Relaxed point defects in CdZnSn2O6 (P-1)

Each is one defect in a periodic cell, named by the atoms that it adds and removes. Nearby atoms may have rearranged, and its site needn't be the most stable one. Unless it was free, the lattice is the bulk crystal's, which may come from another functional.

O in place of one Cd atom (Cd7O49Sn16Zn8, charge -4), loosely relaxed in r2SCAN:
80
Lattice="-10.8486 0.0007 0.0002 -5.326 -9.4525 -0.0002 4.138 -3.4336 9.8121" pbc="T T T"
Zn -8.665 -8.039 0.738
Zn -11.323 -3.303 0.653
Zn -14.061 -7.998 0.757
Zn -5.981 -3.326 0.783
O -4.296 -6.304 1.142
O -7.084 -1.628 1.103
O -1.619 -1.622 1.117
O -6.828 -7.92 1.217
O -9.722 -6.337 1.181
O -9.583 -9.661 1.271
O -14.933 -9.641 1.316
O -12.202 -7.931 1.27
O -12.273 -4.903 1.265
O -9.532 -3.218 1.335
O -4.122 -3.211 1.283
O -6.902 -4.938 1.374
Sn -5.946 -9.547 2.14
Sn -11.396 -9.566 2.201
Sn -3.257 -4.806 2.208
Sn -8.713 -4.833 2.266
Sn -3.346 -1.691 2.441
Sn -11.451 -6.425 2.486
Sn -6.008 -6.436 2.487
Sn -8.779 -1.68 2.525
O -7.583 -9.754 3.435
O -5.31 -8.077 3.352
O -2.35 -6.158 3.427
O -12.939 -9.828 3.49
O -10.696 -8.06 3.481
O -7.8 -6.223 3.522
O -10.346 -5.033 3.532
O -4.898 -5.033 3.499
O -2.616 -3.287 3.466
O -5.103 -1.485 3.454
O 0.265 -1.487 3.459
O -8.042 -3.334 3.554
Cd -8.691 -8.087 4.42
Cd -5.947 -3.295 4.443
Cd -0.655 -3.274 4.449
Cd -11.636 -9.531 5.348
Cd -5.716 -9.309 5.259
Cd -3.339 -5.51 5.312
Cd -8.745 -4.905 5.409
O -4.681 -7.337 5.815
O -6.846 -11.372 6.246
O -9.474 -9.607 6.206
O -7.191 -7.858 6.225
O -1.67 -7.739 6.195
O -6.683 -4.853 6.223
O -1.258 -4.864 6.232
O -12.304 -11.468 6.269
O -3.852 -9.724 6.253
O -9.68 -6.712 6.268
O -4.443 -3.197 6.265
O 0.992 -3.18 6.273
Sn -8.665 -11.232 7.205
Sn -3.23 -11.234 7.329
Sn -5.869 -6.461 7.254
Sn -3.334 -8.008 7.369
Sn -0.561 -6.498 7.352
O -3.785 -5.873 7.413
Sn -8.709 -8.113 7.507
Sn -0.681 -3.361 7.521
Sn -6.071 -3.348 7.568
O -7.885 -9.739 8.426
O -2.46 -9.666 8.421
O -5.126 -8.024 8.457
O 0.414 -8.009 8.487
O 0.221 -4.941 8.479
O -2.488 -3.238 8.459
O 2.926 -3.25 8.467
O -10.388 -11.259 8.592
O -4.999 -11.317 8.61
O -7.721 -6.596 8.554
O -2.003 -6.926 8.722
O -5.628 -4.888 8.752
Zn -6.05 -9.615 8.978
Zn -0.661 -9.53 9
Zn -3.569 -4.856 8.998
Zn 2.08 -4.915 8.956

O in place of one Cd atom (Cd7O49Sn16Zn8, charge -3, atomic moments summing to 0.9 μB), loosely relaxed in r2SCAN:
80
Lattice="-10.8486 0.0007 0.0002 -5.326 -9.4525 -0.0002 4.138 -3.4336 9.8121" pbc="T T T"
Zn -8.647 -8.039 0.746
Zn -11.335 -3.302 0.687
Zn -14.04 -8.024 0.76
Zn -5.966 -3.332 0.804
O -7.08 -1.636 1.106
O -1.609 -1.623 1.148
O -12.18 -7.944 1.25
O -9.71 -6.335 1.17
O -4.3 -6.339 1.151
O -12.272 -4.919 1.244
O -9.558 -9.665 1.283
O -14.954 -9.633 1.331
O -6.812 -7.927 1.259
O -9.527 -3.223 1.323
O -4.102 -3.214 1.268
O -6.888 -4.947 1.37
Sn -11.385 -9.579 2.191
Sn -5.943 -9.547 2.193
Sn -3.254 -4.824 2.175
Sn -8.706 -4.835 2.259
Sn -11.448 -6.437 2.477
Sn -6.004 -6.443 2.52
Sn -8.77 -1.68 2.511
Sn -3.342 -1.705 2.458
O -2.354 -6.17 3.411
O -12.931 -9.83 3.487
O -7.582 -9.782 3.481
O -10.697 -8.067 3.481
O -5.364 -8.082 3.467
O -7.8 -6.213 3.536
O -10.344 -5.045 3.521
O -4.898 -5.011 3.484
O -2.616 -3.32 3.476
O -5.1 -1.494 3.459
O 0.283 -1.495 3.476
O -8.052 -3.336 3.554
Cd -8.692 -8.082 4.412
Cd -5.978 -3.286 4.436
Cd -0.629 -3.289 4.421
Cd -3.29 -5.285 5.24
Cd -11.614 -9.522 5.328
Cd -5.81 -9.429 5.306
Cd -8.766 -4.9 5.398
O -4.674 -7.198 5.738
O -6.853 -11.38 6.243
O -9.469 -9.606 6.218
O -7.172 -7.873 6.247
O -1.664 -7.754 6.24
O -1.238 -4.854 6.224
O -6.711 -4.849 6.242
O -4.445 -3.206 6.248
O -12.303 -11.448 6.285
O -3.907 -9.68 6.278
O -9.673 -6.719 6.281
O 0.998 -3.155 6.269
Sn -8.67 -11.242 7.207
O -3.843 -5.963 7.224
Sn -3.227 -11.221 7.327
Sn -5.958 -6.46 7.27
Sn -3.317 -8.03 7.385
Sn -0.56 -6.479 7.357
Sn -8.737 -8.118 7.526
Sn -0.663 -3.35 7.523
Sn -6.064 -3.352 7.572
O -7.883 -9.742 8.423
O -2.459 -9.648 8.43
O -5.13 -8.012 8.395
O -2.499 -3.299 8.413
O 0.359 -8.004 8.494
O 0.23 -4.931 8.475
O 2.944 -3.241 8.48
O -10.375 -11.275 8.592
O -4.989 -11.305 8.611
O -7.74 -6.589 8.57
O -2.107 -6.724 8.72
O -5.519 -4.911 8.712
Zn -3.485 -4.971 8.926
Zn -6.05 -9.6 8.995
Zn -0.652 -9.579 9.013
Zn 2.072 -4.889 9.001
